Relaxed structures from a DFT study of an O vacancy near the interface of SiO2 on the polar faces of Al0.25Ga0.75N

They can include metastable forms and reference structures, such as a clean host or a free molecule. Learned potentials proposed many of the starting structures, and made any amorphous part.

A reaction's end (Al20Ga59H8N75O72Si33), relaxed in HSE06:
267
Lattice="11.4786 0 0 -0.4415 11.4701 0 0.8757 -0.6175 24.9292" pbc="T T T"
N 8.488 7.177 0.496
N 2.294 8.835 0.453
N 4.617 11.058 0.594
N 9.395 4.153 0.688
N 6.232 4.888 0.748
N 3.287 5.712 0.721
N 0.154 6.442 0.711
N 5.417 7.928 0.691
N 10.749 9.56 0.85
N 1.872 0.409 0.873
N 10.364 1.131 0.935
N 7.215 1.9 0.875
N 1.025 3.388 0.855
N 7.776 10.318 0.852
N 4.123 2.689 0.957
Ga 10.287 7.71 1.238
Ga 4.086 9.294 1.218
Ga 3.735 0.842 1.315
Ga 11.146 4.694 1.343
Ga 8.021 5.404 1.251
Ga 1.914 7.028 1.269
Ga 7.211 8.508 1.311
Al 1.045 10.06 1.288
Ga 6.785 0.08 1.356
Ga 9.003 2.39 1.41
Ga 2.778 3.97 1.428
Al 5.011 6.169 1.376
Al 9.48 10.852 1.438
Al 0.584 1.65 1.463
Ga 5.898 3.166 1.501
N 8.025 5.447 3.237
N 10.264 7.719 3.215
N 4.094 9.222 3.217
N 1.09 9.981 3.207
N 6.762 0.083 3.305
N 3.712 0.851 3.286
N 0.616 1.641 3.325
N 11.159 4.688 3.287
N 4.993 6.216 3.274
N 1.961 7.01 3.255
N 7.148 8.481 3.256
N 9.435 10.792 3.309
N 8.963 2.403 3.351
N 5.896 3.202 3.412
N 2.794 3.995 3.36
Ga 1.937 0.326 3.882
Ga 10.313 1.12 3.927
Ga 4.107 2.651 3.941
Ga 1.018 3.432 3.948
Ga 9.38 4.208 3.922
Al 6.308 4.975 3.912
Al 3.25 5.746 3.907
Ga 0.153 6.479 3.873
Ga 8.502 7.218 3.889
Al 5.41 7.985 3.862
Al 2.372 8.755 3.881
Ga 10.769 9.5 3.865
Ga 7.653 10.269 3.911
Ga 4.557 11.015 3.91
Ga 7.198 1.87 3.964
N 1.918 0.341 5.831
N 6.31 4.974 5.803
N 3.218 5.75 5.809
N 0.171 6.45 5.845
N 8.509 7.242 5.838
N 5.399 8.022 5.772
N 2.387 8.734 5.807
N 10.755 9.514 5.816
N 10.303 1.109 5.859
N 7.175 1.834 5.898
N 4.093 2.643 5.877
N 0.98 3.436 5.879
N 9.428 4.212 5.867
N 7.616 10.301 5.866
N 4.573 11.001 5.871
Ga 8.97 2.394 6.448
Al 11.171 4.694 6.446
Al 1.913 6.976 6.417
Al 4.125 9.248 6.442
Ga 1.039 10.027 6.448
Al 6.745 0.071 6.453
Ga 3.684 0.838 6.477
Ga 0.589 1.618 6.484
Ga 5.874 3.19 6.465
Ga 2.765 3.952 6.455
Ga 8.063 5.462 6.504
Ga 4.996 6.242 6.495
Ga 10.286 7.74 6.451
Ga 7.16 8.5 6.486
Ga 9.416 10.789 6.46
N 6.73 0.071 8.333
N 11.177 4.664 8.326
N 1.914 6.953 8.319
N 3.654 0.878 8.437
N 0.606 1.571 8.437
N 8.955 2.386 8.365
N 5.837 3.232 8.408
N 2.793 3.909 8.392
N 10.256 7.769 8.396
N 7.116 8.47 8.447
N 4.157 9.22 8.357
N 1.046 10.086 8.412
N 9.419 10.789 8.409
N 8.017 5.443 8.451
N 5.045 6.236 8.488
Ga 7.161 1.883 8.936
Al 4.106 2.675 8.945
Ga 0.099 6.461 8.927
Ga 2.361 8.752 8.903
Al 1.928 0.363 9.031
Ga 10.262 1.13 9.034
Ga 1.017 3.384 9.039
Ga 9.402 4.173 8.993
Ga 3.262 5.676 9.027
Ga 7.629 10.271 8.98
Ga 4.546 11.025 9.014
Al 6.309 4.94 9.127
Ga 8.493 7.232 9.1
Al 5.405 7.996 9.138
Ga 10.755 9.533 9.061
N 7.166 1.842 10.826
N 4.087 2.719 10.787
N 0.135 6.491 10.849
N 2.33 8.68 10.838
N 9.441 4.132 10.891
N 7.666 10.271 10.898
N 1.957 0.377 10.972
N 10.205 1.182 10.994
N 0.984 3.292 10.985
N 3.19 5.715 11.014
N 8.513 7.239 11.036
N 4.512 10.996 11.022
N 6.317 4.918 11.087
N 5.322 8.064 11.124
N 10.795 9.585 11.059
Al 1.857 6.942 11.167
Ga 3.773 0.981 11.432
Ga 6.776 0.096 11.507
Al 8.815 2.463 11.546
Ga 11.197 4.673 11.498
Ga 1.145 10.042 11.537
Ga 9.396 10.832 11.489
Al 0.524 1.533 11.575
Ga 5.861 3.055 11.594
Al 3.915 9.306 11.647
Ga 2.746 3.878 11.653
Ga 8.164 5.387 11.682
Ga 10.3 7.727 11.735
Ga 7.195 8.528 11.669
Ga 4.974 6.199 11.783
H 8.084 3.007 12.871
O 5.135 2.012 13.051
O 2.698 9.676 13.103
O 11.814 0.834 13.183
H 2.801 3.774 13.177
O 11.477 5.124 13.236
H 10.555 7.86 13.249
O 7.166 0.072 13.26
O 8.823 5.446 13.364
O 7.465 8.947 13.431
H 9.545 1.882 13.561
O 5.027 6.077 13.615
O 9.188 10.917 13.872
Si 7.546 10.421 14.05
Si 10.482 0.881 14.092
Si 10.182 5.207 14.176
Si 5.245 2.305 14.651
O 3.38 7.731 14.712
Si 3.043 9.294 14.688
O 6.381 3.472 14.823
O 4.383 10.151 14.891
O 10.185 3.813 15.027
Si 4.223 6.372 14.976
O 3.763 2.72 15.156
O 3.074 5.251 15.239
O 10.266 6.404 15.29
O 6.914 10.477 15.547
O 5.676 1.061 15.577
O 10.865 1.35 15.592
O 1.203 3.306 15.673
Si 2.745 3.779 15.819
O 1.915 9.552 15.817
O 7.851 5.551 15.921
Si 5.389 10.957 15.86
Si 11.139 2.928 15.976
Si 7.166 4.067 16.106
O 5.142 6.551 16.341
Si 9.055 6.609 16.322
O 8.74 8.211 16.49
O 8.181 2.974 16.725
O 10.966 9.658 16.653
O 6.012 4.263 17.227
Si 1.012 9.395 17.167
Si 9.522 9.361 17.341
O 3.018 3.818 17.389
O 4.908 10.589 17.35
O 10.654 3.126 17.519
O 8.631 10.694 17.606
Si 5.648 5.765 17.698
O 9.524 6.164 17.803
O 1.111 7.942 17.925
Si 9.118 2.958 18.055
O 1.478 10.541 18.233
O 6.97 6.286 18.529
O 4.426 5.655 18.738
O 8.978 1.558 18.826
Si 3.17 4.627 18.754
O 9.914 8.892 18.844
Si 5.411 -0.443 18.906
Si 8.518 0.022 18.928
O 1.866 5.554 18.993
Si 8.468 5.755 18.957
O 6.943 -0.047 19.145
O 4.527 0.902 19.125
O 8.608 4.136 19.06
Si 1.416 7.077 19.29
Si 1.72 -0.367 19.753
O 3.428 3.439 19.805
O 4.494 9.743 19.798
O 2.126 1.185 19.946
O 2.64 7.832 20.02
Si 3.609 1.861 20.074
Si 9.988 9.827 20.174
O 8.695 10.773 20.241
O 11.228 10.851 20.172
O 8.947 6.455 20.324
O 11.613 6.897 20.289
Si 3.306 9.124 20.723
O 2.188 10.287 20.805
Si 10.22 7.119 21.074
O 10.062 8.713 21.319
O 4.34 1.893 21.508
O 5.799 -0.247 22.099
O 3.654 8.675 22.251
Si 5.244 1.161 22.603
O 10.126 6.474 22.59
O 5.36 4.209 23.227
O 1.575 7.306 23.247
O 6.155 8.636 23.171
O 11.48 4.278 23.294
O 2.761 4.704 23.347
O 6.428 1.947 23.384
O 10.207 1.919 23.385
O 8.781 4.102 23.388
O 7.407 6.26 23.403
O 1.547 0.872 23.514
Ga 6.022 10.373 23.534
O 8.207 -0.563 23.585
O 4.681 6.616 23.551
O 8.736 8.333 23.572
Si 2.708 8.38 23.556
O 10.338 10.347 23.642
O 4.126 0.646 23.738
Ga 7.019 3.721 23.728
Ga 1.198 5.569 23.685
Si 8.962 6.75 23.686
O 2.008 9.859 23.68
Si 10.209 3.462 23.801
Si 4.209 5.081 23.85
Si 6.155 7.235 23.845
Ga 11.28 0.592 23.886
Si 2.716 -0.061 24.044
Si 8.865 9.855 24.014
H 8.054 1.251 24.781
H 1.927 2.75 24.761
H 11.572 9.042 24.761
H 5.095 2.109 24.874

A reaction's end (Al20Ga59H6N75O72Si33), relaxed in HSE06:
265
Lattice="11.4786 0 0 -0.4415 11.4701 0 0.8757 -0.6175 24.9292" pbc="T T T"
N 8.503 7.172 0.497
N 2.311 8.833 0.46
N 4.633 11.06 0.605
N 9.413 4.153 0.699
N 3.304 5.71 0.737
N 0.172 6.44 0.724
N 5.43 7.928 0.705
N 6.248 4.887 0.758
N 1.894 0.41 0.881
N 10.381 1.129 0.944
N 7.234 1.9 0.884
N 1.044 3.388 0.866
N 10.766 9.56 0.858
N 7.793 10.317 0.863
N 4.145 2.688 0.967
Ga 10.303 7.708 1.244
Ga 4.103 9.296 1.23
Ga 3.756 0.843 1.33
Ga 8.038 5.403 1.261
Ga 1.932 7.029 1.281
Ga 7.23 8.507 1.318
Al 1.065 10.06 1.291
Ga 6.803 0.081 1.365
Ga 9.022 2.389 1.42
Ga 2.799 3.967 1.44
Ga 11.164 4.694 1.354
Al 5.029 6.167 1.389
Al 9.497 10.851 1.449
Al 0.603 1.649 1.47
Ga 5.919 3.166 1.514
N 8.047 5.448 3.25
N 10.285 7.718 3.222
N 4.119 9.226 3.231
N 1.115 9.981 3.209
N 6.786 0.087 3.313
N 3.74 0.853 3.3
N 0.639 1.642 3.332
N 11.181 4.689 3.297
N 5.019 6.216 3.289
N 1.984 7.012 3.266
N 7.172 8.481 3.266
N 9.456 10.792 3.321
N 8.986 2.404 3.361
N 5.922 3.204 3.424
N 2.82 3.996 3.373
Ga 1.962 0.326 3.883
Ga 10.336 1.122 3.936
Ga 9.403 4.209 3.933
Al 6.333 4.974 3.931
Al 3.274 5.748 3.917
Ga 0.176 6.48 3.883
Ga 8.525 7.219 3.903
Al 5.436 7.986 3.872
Al 2.396 8.758 3.89
Ga 10.795 9.498 3.867
Ga 7.671 10.272 3.923
Ga 4.587 11.018 3.928
Ga 7.223 1.871 3.977
Ga 4.136 2.654 3.956
Ga 1.042 3.435 3.954
N 1.952 0.339 5.827
N 6.342 4.971 5.827
N 3.247 5.757 5.818
N 5.429 8.025 5.782
N 2.417 8.739 5.816
N 10.789 9.511 5.814
N 10.332 1.112 5.87
N 7.206 1.838 5.91
N 4.131 2.649 5.894
N 1.008 3.444 5.885
N 9.454 4.213 5.879
N 0.199 6.451 5.857
N 8.536 7.243 5.856
N 7.635 10.308 5.88
N 4.613 11.008 5.892
Al 1.941 6.982 6.424
Ga 9.445 10.78 6.448
Al 6.78 0.089 6.493
Ga 3.712 0.84 6.48
Ga 0.63 1.621 6.474
Ga 8.995 2.397 6.462
Ga 5.915 3.184 6.498
Ga 2.796 3.959 6.456
Al 11.194 4.696 6.459
Ga 8.096 5.46 6.528
Ga 5.026 6.247 6.502
Ga 10.316 7.744 6.462
Ga 7.188 8.505 6.498
Al 4.157 9.253 6.452
Ga 1.069 10.032 6.456
N 11.192 4.666 8.344
N 1.945 6.962 8.327
N 6.777 0.114 8.391
N 3.686 0.885 8.432
N 0.665 1.579 8.417
N 8.993 2.383 8.379
N 2.829 3.92 8.388
N 10.291 7.772 8.407
N 4.194 9.231 8.364
N 1.081 10.095 8.421
N 9.452 10.765 8.382
N 5.888 3.222 8.454
N 8.056 5.435 8.484
N 5.078 6.245 8.495
N 7.148 8.478 8.461
Al 4.134 2.675 8.937
Ga 0.131 6.463 8.934
Ga 2.397 8.763 8.912
Al 1.971 0.37 9.043
Ga 10.321 1.099 8.97
Ga 7.238 1.912 9.05
Ga 1.05 3.394 9.027
Ga 9.433 4.148 9.043
Ga 3.293 5.684 9.025
Ga 7.673 10.28 8.997
Ga 4.574 11.043 9.021
Al 6.334 4.949 9.137
Ga 8.529 7.238 9.102
Al 5.437 8.007 9.149
Ga 10.79 9.54 9.075
N 4.105 2.725 10.771
N 2.374 8.692 10.848
N 10.32 1.107 10.866
N 0.171 6.491 10.857
N 7.704 10.287 10.91
N 2.009 0.389 10.995
N 7.294 1.917 11.016
N 1.012 3.322 10.968
N 9.454 4.078 10.965
N 3.218 5.726 11.005
N 8.549 7.238 11.042
N 4.539 11.023 11.004
N 6.322 4.93 11.097
N 5.355 8.078 11.142
N 10.839 9.58 11.072
Al 1.892 6.957 11.16
Ga 6.802 0.104 11.501
Ga 3.816 1.002 11.5
Al 0.571 1.551 11.528
Ga 11.22 4.68 11.52
Ga 5.835 3.078 11.577
Ga 2.768 3.895 11.636
Ga 8.168 5.401 11.646
Ga 1.187 10.052 11.557
Ga 9.439 10.827 11.551
Al 9.081 2.337 11.665
Ga 10.348 7.741 11.728
Ga 7.232 8.54 11.675
Al 3.955 9.337 11.653
Ga 4.981 6.217 11.796
O 5.045 1.983 13.029
O 2.7 9.735 13.109
O 11.7 1.054 13.155
H 2.813 3.793 13.16
H 10.544 7.856 13.248
O 6.893 -0.069 13.276
O 11.363 5.186 13.253
O 8.665 5.235 13.371
O 7.538 8.936 13.439
O 4.957 6.045 13.624
O 9.044 11.111 13.615
Si 10.189 1.252 13.762
Si 7.493 10.435 14.003
Si 10.056 5.281 14.172
Si 5.17 2.262 14.64
O 3.238 7.681 14.635
Si 3.001 9.267 14.686
O 6.355 3.398 14.767
O 4.398 10.007 14.941
Si 4.107 6.344 14.958
O 3.7 2.702 15.149
O 10.124 4.041 15.194
O 2.968 5.209 15.226
O 10.039 6.587 15.156
O 10.475 1.53 15.347
O 6.936 10.505 15.533
O 5.577 1.002 15.55
O 1.111 3.211 15.643
Si 2.642 3.731 15.805
O 1.872 9.543 15.815
Si 5.383 10.909 15.849
Si 11.015 2.951 15.948
O 7.709 5.593 15.885
Si 7.087 4.075 16.058
O 5.009 6.565 16.328
Si 8.9 6.675 16.282
O 8.6 8.269 16.536
O 8.107 3.016 16.722
O 10.903 9.636 16.651
O 5.89 4.258 17.135
Si 0.954 9.381 17.159
O 2.902 3.779 17.377
Si 9.454 9.388 17.355
O 4.932 10.564 17.352
O 10.594 3.024 17.522
O 8.597 10.739 17.638
Si 5.553 5.752 17.657
O 9.429 6.171 17.726
O 1.068 7.925 17.91
Si 9.048 2.957 18.049
O 1.419 10.524 18.231
O 6.885 6.255 18.488
Si 3.092 4.59 18.738
O 4.348 5.617 18.712
O 8.853 1.588 18.858
Si 8.403 5.766 18.912
O 9.86 8.91 18.852
Si 4.938 10.997 18.908
Si 8.465 0.036 18.966
O 8.573 4.156 19.046
O 1.795 5.524 18.986
O 4.484 0.868 19.105
O 6.898 -0.084 19.206
Si 1.365 7.055 19.274
Si 1.685 -0.394 19.759
O 3.381 3.406 19.786
O 4.446 9.709 19.783
O 2.105 1.152 19.97
O 2.599 7.791 20.01
Si 3.586 1.833 20.068
Si 9.946 9.837 20.187
O 11.195 10.847 20.189
O 8.886 6.483 20.27
O 11.556 6.896 20.265
O 8.669 10.8 20.273
Si 3.268 9.083 20.711
O 2.145 10.239 20.8
Si 10.161 7.119 21.045
O 10.013 8.709 21.32
O 4.355 1.882 21.485
O 5.794 -0.258 22.11
O 3.642 8.638 22.233
Si 5.252 1.162 22.596
O 10.08 6.456 22.552
O 5.366 4.201 23.242
O 6.148 8.637 23.188
O 11.482 4.295 23.302
O 1.569 7.312 23.27
O 6.443 1.945 23.371
O 10.226 1.922 23.395
O 8.79 4.1 23.404
O 2.771 4.701 23.363
O 7.402 6.255 23.414
O 1.558 0.867 23.525
Ga 6.031 10.376 23.544
O 8.217 -0.567 23.596
O 4.684 6.613 23.566
O 8.736 8.327 23.59
Si 2.719 8.373 23.56
O 10.347 10.343 23.646
O 4.134 0.671 23.741
Ga 7.027 3.715 23.736
Ga 1.21 5.57 23.699
Si 8.959 6.741 23.686
O 2.043 9.862 23.686
Si 10.222 3.464 23.812
Ga 11.291 0.587 23.893
Si 4.219 5.077 23.866
Si 6.157 7.235 23.86
Si 8.876 9.851 24.024
Si 2.736 -0.056 24.052
H 8.074 1.252 24.79
H 1.949 2.752 24.772
H 11.586 9.041 24.768
H 5.112 2.105 24.883
